Relaxed structures: amorphous As22Ge11Se42Te25

A learned potential made each cell by melting and quenching, and DFT then relaxed it at 0 K.

A cell of the glass, with its volume free (As22Ge11Se42Te25), relaxed in r2SCAN+rVV10:
100
Lattice="14.6158 0 0 0 14.6158 0 0 0 14.6158" pbc="T T T"
Te 12.798 5.618 0.005
Te 14.078 2.163 0.195
Ge 2.136 12.485 0.217
Se 8.017 12.879 0.241
Te 8.659 5.813 0.752
Se 5.741 8.346 1.214
Se 1.983 8.179 1.389
Se 0.262 5.506 1.55
Te 13.2 0.01 1.617
As 3.207 4.706 1.65
Se 12.385 9.315 1.63
As 10.624 0.558 1.889
Se 5.463 3.82 1.86
As 13.995 11.067 2.164
Se 1.888 13.46 2.332
As 14.467 3.327 2.506
As 7.292 7.14 2.604
As 8.96 8.984 2.627
Ge 3.901 8.228 2.74
Se 2.196 2.889 2.87
Se 10.986 2.639 3.002
Te 7.033 10.731 3.029
Se 7.696 1.004 3.222
Ge 1.081 9.482 3.207
As 8.649 3.232 3.481
Se 11.079 11.908 3.681
Te 4.062 13.194 3.912
Te 10.778 6.1 4.106
Se 3.294 10.102 4.098
Se 4.068 6.428 4.273
Se 4.604 0.991 4.475
As 14.334 6.118 4.915
Te 8.533 11.949 5.038
Te 9.637 8.448 5.12
Se 14.582 8.502 5.133
As 8.903 0.402 5.247
Se 0.924 1.248 5.258
As 5.557 7.718 5.716
Se 0.019 12.009 5.674
Ge 12.256 12.276 5.659
Se 12.174 0.01 6.057
Te 8.882 3.033 6.098
Se 6.686 5.61 6.121
Ge 3.081 1.141 6.301
As 12.272 6.047 6.286
Se 12.481 3.657 6.44
Te 6.038 12.437 6.563
Ge 14.456 14.225 6.595
Se 1.133 5.408 6.795
Te 7.073 0.393 7.087
As 14.603 3.443 7.603
Te 3.792 3.24 7.733
Se 4.237 7.578 7.736
Se 11.565 11.216 7.711
Se 3.057 13.803 7.72
As 9.724 12.745 7.941
Se 7.838 6.276 8.044
As 4.218 9.861 8.456
Se 1.842 10.291 8.57
Se 11.058 1.674 8.797
Te 0.913 14.501 8.958
Se 13.382 8.25 9.137
Te 7.935 11.227 9.201
As 4.993 1.633 9.426
Se 2.098 6.319 9.827
Ge 1.041 8.452 9.8
Ge 10.443 14.225 9.836
Se 14.066 4.09 9.984
Te 6.24 5.638 9.977
Te 10.695 5.914 10.098
Te 7.041 3.053 10.362
Te 9.392 9.323 10.438
Ge 12.289 2.601 10.587
As 12.48 13.312 10.931
Te 5.011 9.402 10.973
Se 3.318 2.037 11.142
As 12.947 6.871 11.064
Se 5.025 13.15 11.226
Se 8.504 14.562 11.205
Se 13.444 0.794 11.657
As 3.507 11.394 11.91
Te 10.587 4.004 12.061
Se 1.295 8.789 12.147
As 1.665 6.391 12.205
Ge 3.857 0.176 12.517
Se 12.242 8.755 12.547
Se 1.688 13.931 12.982
Te 4.12 6.113 13.071
Te 8.031 7.185 13.116
Te 11.428 12.478 13.146
Te 9.438 9.671 13.324
Se 7.339 11.244 13.339
Ge 9.414 14.112 13.337
As 3.122 3.854 13.935
As 5.464 3.042 14.184
Se 4.095 11.245 14.29
Se 9.965 1.553 14.373
Se 4.994 0.673 14.537
As 13.573 8.136 14.473
Se 0.182 11.133 14.528

A cell of the glass, with its volume free (As22Ge11Se42Te25), relaxed in r2SCAN+rVV10:
100
Lattice="14.6816 0 0 0 14.6816 0 0 0 14.6816" pbc="T T T"
Te 3.402 9.261 0.306
Se 1.23 13.39 0.279
As 2.423 0.796 0.404
Se 11.85 6.338 0.533
Se 7.09 13.67 0.644
Ge 9.502 13.583 0.668
Se 5.622 5.273 1.01
As 6.712 11.303 0.966
As 10.558 8.284 1.068
Se 10.192 11.355 1.253
Te 4.109 11.71 1.435
Ge 7.358 6.768 1.745
Te 1.262 5.954 2.006
Te 10.508 0.892 2.059
Ge 1.743 8.51 2.188
Se 14.354 9.671 2.32
Se 5.314 1.554 2.401
Se 1.656 2.018 2.372
As 6.496 3.62 2.727
Se 13.344 13.239 2.677
Se 9.019 5.554 3.033
Se 6.401 8.457 3.116
Ge 0.627 11.791 3.216
Te 13.008 3.253 3.48
As 10.559 7.346 3.454
As 3.506 1.942 3.943
Ge 11.463 13.944 3.908
Se 2.945 8.918 4.231
Te 4.946 5.011 4.304
Te 2.804 14.091 4.324
As 7.807 14.127 4.252
Se 9.627 12.577 4.602
Te 6.425 11.912 4.74
Se 13.948 7.464 4.825
Te 14.184 1.347 5.136
As 7.28 7.466 5.134
Se 9.416 8.646 5.193
Se 1.314 4.525 5.418
Te 11.901 4.641 5.549
Ge 1.043 8.821 5.629
Te 7.982 2.87 5.675
Te 12.209 10.785 5.822
Se 12.027 0.326 5.981
Te 0.191 11.325 6.046
Te 4.429 13.017 6.257
Se 7.781 0.485 6.46
As 14.185 5.763 6.498
As 5.822 4.144 6.64
Te 5.835 8.908 6.863
As 4.084 6.902 7.032
Se 4.18 2.406 7.085
As 2.263 3.829 7.559
Te 1.883 7.956 7.905
Te 0.744 1.786 8.25
Se 10.992 5.753 8.448
Ge 11.861 10.361 8.361
Se 9.6 9.802 8.745
As 12.616 3.996 8.893
Se 2.387 13.216 8.924
Se 13.411 8.666 9.018
Se 7.984 6.817 9.095
Se 4.303 6.04 9.303
As 3.372 11.065 9.472
Se 5.808 0.522 9.646
Te 5.966 11.632 9.666
Se 11.909 12.289 9.753
Se 7.873 3.034 9.936
Se 11.435 2.202 10.057
As 5.951 7.566 10.169
As 11.975 7.07 10.311
Ge 3.619 14.623 10.384
As 5.534 2.798 10.469
Te 2.262 2.136 10.64
Se 13.643 5.362 10.647
As 9.813 11.371 10.591
Ge 8.11 5.212 10.833
Te 1.166 8.364 11.461
Te 2.515 10.812 11.947
Se 14.12 14.518 11.91
As 6.274 12.889 11.996
Se 6.285 6.073 12.09
As 14.245 2.205 12.215
Ge 10.736 3.017 12.181
Se 10.059 5.306 12.2
Se 10.566 9.712 12.239
Se 3.92 13.485 12.473
Se 5.36 2.223 12.9
Te 2.585 6.446 12.862
Se 9.054 1.578 13.081
Te 6.553 10.541 13.099
Se 10.439 13.551 13.122
Te 13.498 7.687 13.581
Se 13.579 11.524 13.677
Se 12.456 2.79 13.77
Ge 11.217 11.402 13.775
Te 7.363 3.303 13.969
Se 1.023 2.552 14.159
As 0.458 5.702 14.224
As 13.626 13.876 14.183
Se 8.475 7.807 14.63

A cell of the glass, with its volume free (As22Ge11Se42Te25), relaxed in r2SCAN+rVV10:
100
Lattice="14.6384 0 0 0 14.6384 0 0 0 14.6384" pbc="T T T"
As 7.785 13.076 0.006
As 14.308 6.19 0.297
Se 13.25 8.324 0.479
Se 2.569 11.016 0.647
Se 14.358 2.686 0.659
As 5.829 11.706 0.675
Te 2.667 0.81 0.819
Se 11.008 0.897 0.902
Te 13.921 12.206 1.001
Ge 12.114 3.001 1.149
Te 11.255 11.38 1.238
Ge 5.198 0.524 1.448
Ge 2.688 6.871 2.181
As 6.63 7.909 2.268
Se 3.97 4.846 2.426
Se 8.351 4.435 2.481
Se 5.572 13.123 2.604
Se 5.893 2.41 2.72
Te 14.483 9.279 2.665
Se 1.63 14.138 2.706
Se 10.883 7.326 2.797
Te 4.27 8.809 3.035
Se 7.83 9.89 3.039
As 8.242 2.15 3.245
Se 12.086 3.715 3.46
Se 0.704 6.975 3.514
Ge 10.245 5.198 3.635
Se 0.769 3.397 3.808
Ge 11.19 11.956 3.798
Se 9.285 13.345 3.777
Ge 9.502 8.646 4.215
Ge 0.656 1.08 4.266
Ge 3.035 3.821 4.363
Te 12.742 0.713 4.633
Se 4.005 1.666 4.911
Te 1.308 10.86 4.932
Se 13.129 12.823 4.922
Se 10.923 10.172 5.369
Te 4.9 11.856 5.788
Se 6.823 0.167 5.903
Te 8.041 2.425 5.878
Te 8.145 7.188 5.869
Se 9.912 5.353 6.006
Se 3.12 5.462 6.065
As 8.727 13.372 6.152
Se 13.923 5.422 6.294
Te 2.087 0.761 6.406
Te 2.337 9.005 6.545
As 7.389 11.272 6.47
Te 13.581 7.835 6.881
As 1.311 4.461 7.342
As 3.944 10.684 7.935
Te 11.021 1.707 8.185
Te 13.652 11.295 8.258
Se 4.232 2.753 8.537
As 13.589 1.466 8.73
Se 2.387 12.378 8.686
Te 10.932 11.268 8.809
Te 6.893 5.773 8.862
Te 7.359 11.73 9.058
As 7.804 1.274 9.224
Se 1.921 5.683 9.309
Se 12.914 7.469 9.312
Te 5.265 7.892 9.481
Se 13.635 3.713 9.712
Te 6.021 14.036 9.82
Te 2.417 1.633 10.014
Ge 5.543 3.935 10.127
Ge 14.01 9.439 10.051
As 9.983 0.337 10.161
Se 13.746 14.584 10.508
Se 1.647 9.058 10.674
As 1.084 4.046 10.874
Ge 2.342 11.341 10.855
Se 7.321 2.68 11.094
Se 10.424 5.614 11.191
Se 8.852 8.925 11.301
As 11.51 11.826 11.31
Te 4.738 11.133 11.775
As 5.936 6.814 11.881
Se 3.768 0.999 11.968
Se 4.444 4.887 11.999
Se 12.756 9.871 12.026
Se 10.187 1.715 12.131
Se 8.096 12.45 12.32
Se 0.984 12.601 12.338
As 12.133 4.399 12.432
Se 13.89 6.139 12.525
As 10.173 7.461 12.708
As 9.716 10.723 12.667
Te 14.075 1.403 12.919
As 11.703 0.254 13.335
Se 4.814 7.988 13.66
As 0.602 10.705 13.848
Te 6.553 0.626 13.885
As 3.881 12.514 13.903
Te 8.226 6.43 14.201
Se 1.99 6.869 14.526
Se 11.118 4.817 14.635
As 6.958 8.692 14.554

A cell of the glass, with its volume free (As22Ge11Se42Te25), relaxed in r2SCAN+rVV10:
100
Lattice="14.7336 0 0 0 14.7336 0 0 0 14.7336" pbc="T T T"
As 7.836 11.892 0.067
Se 2.92 0.147 0.299
As 1.748 9.379 0.27
As 12.28 5.182 0.608
Se 11.289 8.48 0.794
Ge 1.155 13.648 1.241
As 10.802 12.105 1.303
Te 6.215 13.487 1.39
Se 3.541 6.289 1.63
Se 7.597 9.861 1.602
Se 1.873 3.401 1.688
As 5.377 8.17 1.677
Se 6.315 3.474 1.847
Se 12.308 3.166 1.95
Se 2.077 11.941 2.583
Se 14.452 0.199 2.651
Te 9.211 1.357 2.938
Ge 5.154 5.204 2.964
As 10.746 9.232 3.03
Se 12.508 12.135 3.037
Se 14.067 6.364 3.097
Se 6.793 6.891 3.246
Ge 1.272 1.855 3.334
As 13.196 9.772 3.278
Te 7.982 13.661 3.5
Se 10.395 6.936 3.679
Te 6.201 10.802 3.656
As 7.012 2.381 3.898
Ge 13.196 4.267 3.87
Te 2.353 8.534 4.004
Se 3.228 0.824 4.25
As 1.413 6.106 4.392
Ge 2.422 13.36 4.481
Se 4.061 4.384 4.92
Se 0.104 2.991 5.06
Se 7.964 4.141 5.323
As 11.889 6.957 5.573
Se 11.68 4.521 5.713
Se 13.407 9.981 5.67
Se 4.122 12.203 5.674
Te 6.61 9.079 5.828
Se 0.633 13.128 6.025
Ge 0.805 8.916 6.052
Ge 5.898 4.203 6.436
Se 0.575 6.613 6.638
Se 7.047 0.693 6.747
Te 10.09 7.967 7.221
Ge 2.354 12.015 7.255
Se 10.374 0.115 7.447
Se 5.376 2.128 7.597
Te 6.841 11.165 7.737
Se 5.717 6.171 7.773
Se 1.777 9.859 8.029
Se 13.365 1.892 8.259
Te 2.266 3.325 8.441
As 8.576 1.318 8.513
As 0.84 1.044 8.725
Te 12.281 11.161 8.763
Te 12.135 8.281 9.057
Se 3.218 13.261 9.064
As 11.97 0.168 9.286
As 2.652 5.822 9.412
Te 11.646 5.115 9.463
Te 7.556 5.745 9.506
Te 8.666 10.304 9.628
As 14.175 4.366 9.763
Te 7.421 14.339 10.17
Se 0.559 6.415 10.422
As 1.335 12.543 10.374
As 5.789 4.059 10.55
Se 10.71 1.463 10.899
Se 4.959 9.123 10.929
Te 0.463 0.229 11.179
As 12.643 11.742 11.258
Se 4.013 5.545 11.403
As 9.623 14.116 11.6
Ge 7.057 9.89 11.659
Te 4.081 1.435 11.825
Te 10.557 6.159 11.836
Se 14.171 9.935 11.8
Te 13.63 3.123 12.077
Se 2.745 11.939 12.202
Se 7.186 3.84 12.465
Te 10.479 10.741 12.479
Se 6.357 11.879 12.901
Se 2.689 3.202 13.018
Se 2.116 7.76 13.222
Ge 4.371 8.515 13.155
Te 8.114 8.249 13.438
Ge 0.889 11.029 13.364
Te 6.218 1.608 13.481
Te 10.343 4.251 13.811
Te 14.441 5.072 13.777
Se 9.067 0.107 13.863
As 5.948 6.967 14.263
Se 14.401 12.915 14.275
As 1.334 1.913 14.577
As 12.053 10.539 14.562
Te 11.475 14.271 14.645
Se 3.96 10.347 14.718

A cell of the glass, with its volume free (As22Ge11Se42Te25), relaxed in r2SCAN+rVV10:
100
Lattice="14.5757 0 0 0 14.5757 0 0 0 14.5757" pbc="T T T"
Te 5.872 7.159 0.014
Se 11.04 13.232 0.254
Te 10.631 8.133 0.541
As 7.599 5.221 0.617
Te 10.052 2.111 0.72
Se 7.204 13 0.665
Se 1.562 3.189 0.956
As 12.642 2.652 1.14
Se 2.446 11.325 1.249
Se 3.994 6.063 1.347
Te 8.852 10 1.575
Te 13.846 7.583 2
As 6.436 1.387 2.235
Te 9.418 6.304 2.235
Te 1.113 13.238 2.339
Se 4.305 0.213 2.404
Ge 11.201 13.111 2.644
As 3.837 10.005 2.712
Te 12.316 10.809 3.037
Se 5.988 11.204 3.208
As 5.587 3.518 3.269
Te 1.561 7.738 3.486
Se 9.047 13.365 3.595
Se 12.753 14.573 3.678
Te 11.945 4.054 3.996
Ge 12.635 6.599 4.144
Te 8.001 4.14 4.183
As 14.043 12.409 4.234
Se 5.938 7.453 4.276
As 3.371 0.951 4.497
Te 1.581 3.942 4.467
As 2.97 11.277 4.628
Se 10.846 7.876 5.115
Ge 6.187 9.73 5.061
Se 5.328 2.162 5.229
Te 0.832 9.818 5.185
Te 13.869 2.966 5.659
As 7.566 6.301 5.671
Ge 9.721 13.704 5.852
Se 14.073 6.769 6.024
Se 10.576 1.299 6.177
As 3.521 4.677 6.224
Se 4.036 13.897 6.244
Se 8.233 9.899 6.255
Se 4.302 10.293 6.406
Se 11.231 12.006 6.669
Se 7.51 13.652 6.841
Se 2.815 6.86 7.016
As 11.972 7.186 7.178
Se 6.181 5.286 7.392
As 12.786 13.621 7.618
As 2.101 14.376 7.575
Te 10.052 4.688 7.82
As 5.063 7.427 7.76
Te 8.77 2.268 7.949
Ge 7.643 11.536 7.913
Se 1.623 12.039 8.003
Se 2.969 3.426 8.232
As 4.763 1.788 8.373
Se 12.571 9.183 8.399
Se 5.7 10.983 9.18
As 14.084 12.057 9.173
Se 11.401 0.071 9.294
Se 13.467 5.516 9.444
Se 3.372 0.253 9.611
Se 9.208 11.424 9.723
Te 7.757 7.602 9.987
Te 1.689 8.345 10.015
Ge 13.648 7.839 10.142
As 11.153 5.333 10.247
As 7.541 0.214 10.346
Te 6.473 2.688 10.255
Te 5.065 7.182 10.396
Ge 7.415 10.099 10.632
Se 0.009 14.049 10.566
Se 10.946 3.127 11.182
As 1.728 4.839 11.295
As 12.247 14.063 11.468
Se 0.229 2.982 11.618
Te 11.929 11.415 11.676
Se 5.838 13.729 11.716
Te 3.117 11.652 11.915
Se 9.015 0.504 12.256
Te 12.328 8.04 12.282
Se 3.756 4.01 12.427
Te 2.026 9.217 12.612
As 1.131 13.078 12.735
Se 6.816 10.061 12.929
Se 8.665 5.358 13.065
Se 2.605 0.283 13.249
Se 1.022 6.211 13.218
Ge 10.493 3.87 13.423
Ge 7.048 0.026 13.532
Ge 0.902 1.924 13.626
As 8.579 11.443 13.964
Se 13.56 0.773 14.29
Ge 2.678 4.909 14.314
Se 12.512 4.686 14.369
Te 12.62 11.184 14.421
Se 6.165 2.024 14.486

A cell of the glass, with its volume free (As22Ge11Se42Te25), relaxed in r2SCAN+rVV10:
100
Lattice="14.5963 0 0 0 14.5963 0 0 0 14.5963" pbc="T T T"
Te 12.275 7.522 0.102
Te 9.497 7.663 0.633
Se 9.096 11.438 0.584
As 13.853 1.124 0.732
As 4.732 6.688 0.772
As 1.649 0.317 0.904
As 3.829 3.493 0.889
Ge 7.205 4.474 1.002
Se 9.475 3.871 1.146
As 1.224 8.449 1.196
Te 12.808 10.372 1.245
Te 3.831 9.051 1.568
Se 5.903 2.712 1.926
Te 6.214 12.128 1.985
Se 13.133 12.949 2.01
Se 6.772 6.586 2.106
Se 2.339 2.196 2.265
Se 3.429 5.392 2.332
As 12.256 5.97 2.398
Te 9.967 14.457 2.378
Se 14.58 5.555 2.825
Te 4.099 13.484 3.101
Te 2.293 11.398 3.439
Ge 9.435 3.255 3.476
Ge 0.138 12.952 3.788
As 8.225 1.112 3.908
Te 11.976 2.965 3.934
Te 8.892 9.223 3.981
Se 0.642 0.552 4.166
Se 12.13 7.571 4.203
As 11.556 0.377 4.415
Te 7.677 11.729 4.357
Te 5.121 8.418 4.635
Se 8.695 5.107 4.779
Se 0.833 8.681 4.841
As 6.261 4.869 4.973
As 14.211 6.551 5.008
Se 2.666 5.561 5.747
Se 9.59 0.675 5.836
As 4.635 1.562 5.816
Ge 2.863 7.954 5.831
Te 14.051 11.573 5.931
Se 6.122 6.835 6.417
Ge 9.133 8.899 6.581
Se 5.971 14.322 6.657
Se 5.973 3.336 6.822
Se 11.347 9.697 7.026
Se 0.46 3.219 7.112
Se 12.546 13.252 7.168
As 1.269 14.589 7.193
Se 2.567 12.573 7.385
As 7.267 10.23 7.54
Se 8.503 12.295 7.587
Se 9.252 6.644 7.761
As 3.239 1.355 7.909
Ge 1.694 5.08 7.856
Se 3.448 8.953 7.916
Ge 10.818 11.817 8.009
Se 12.069 1.7 8.101
As 11.742 6.562 8.446
Se 0.179 6.846 8.449
As 4.411 13.783 8.45
Se 8.747 3.097 8.625
As 14.132 2.403 9.262
Ge 1.598 8.559 9.343
Se 3.318 4.818 9.531
Se 0.605 0.281 9.604
Ge 10.837 2.907 9.694
Te 14.556 10.571 9.691
Se 7.598 9.542 9.831
Ge 8.2 7.25 9.922
Se 6.29 5.89 10.032
As 11.156 8.523 10.015
Se 11.949 4.96 10.219
Ge 7.319 3.731 10.423
Te 11.308 12.652 10.42
Se 5.53 2.164 10.552
Te 7.088 0.159 10.906
Te 1.802 4.01 11.414
Se 2.421 7.862 11.465
Se 9.008 12.193 11.535
Se 9.882 7.194 11.583
Te 13.159 9.127 11.633
Se 10.763 1.842 11.83
As 0.58 6.411 11.879
As 13.199 1.545 12.04
Te 5.436 10.563 11.978
Te 2.499 13.233 12.035
Se 8.477 3.861 12.476
Te 2.971 1.023 13.324
Se 6.754 8.837 13.295
Se 6.552 5.016 13.382
As 9.083 9.665 13.529
Se 13.194 14.236 13.52
Se 13.931 3.063 13.741
As 9.326 13.372 13.662
Te 6.872 14.383 13.679
Te 3.59 11.472 13.88
Te 1.479 6.175 14.342
Te 0.535 10.467 14.258
